Relaxed crystal structures

ScCrO3 (Pnma), relaxed in r2SCANh:
{"group": "Pnma", "cell": {"a": 5.344, "b": 7.379, "c": 5.014}, "sites": [["Sc", "4c", 0.0717, 0.25, 0.4752], ["Cr", "4a", 0, 0, 0], ["O", "4c", 0.4401, 0.25, 0.638], ["O", "8d", 0.1912, 0.5697, 0.6849]]}

MnSc2O4 (Imma), relaxed in r2SCAN:
{"group": "Imma", "cell": {"a": 6.282, "b": 6.171, "c": 8.837}, "sites": [["Mn", "4a", 0, 0, 0], ["Sc", "4d", 0.25, 0.25, 0.75], ["Sc", "4e", 0, 0.25, 0.3805], ["O", "8h", 0, 0.9817, 0.2487], ["O", "8i", 0.2424, 0.25, 0.9885]]}
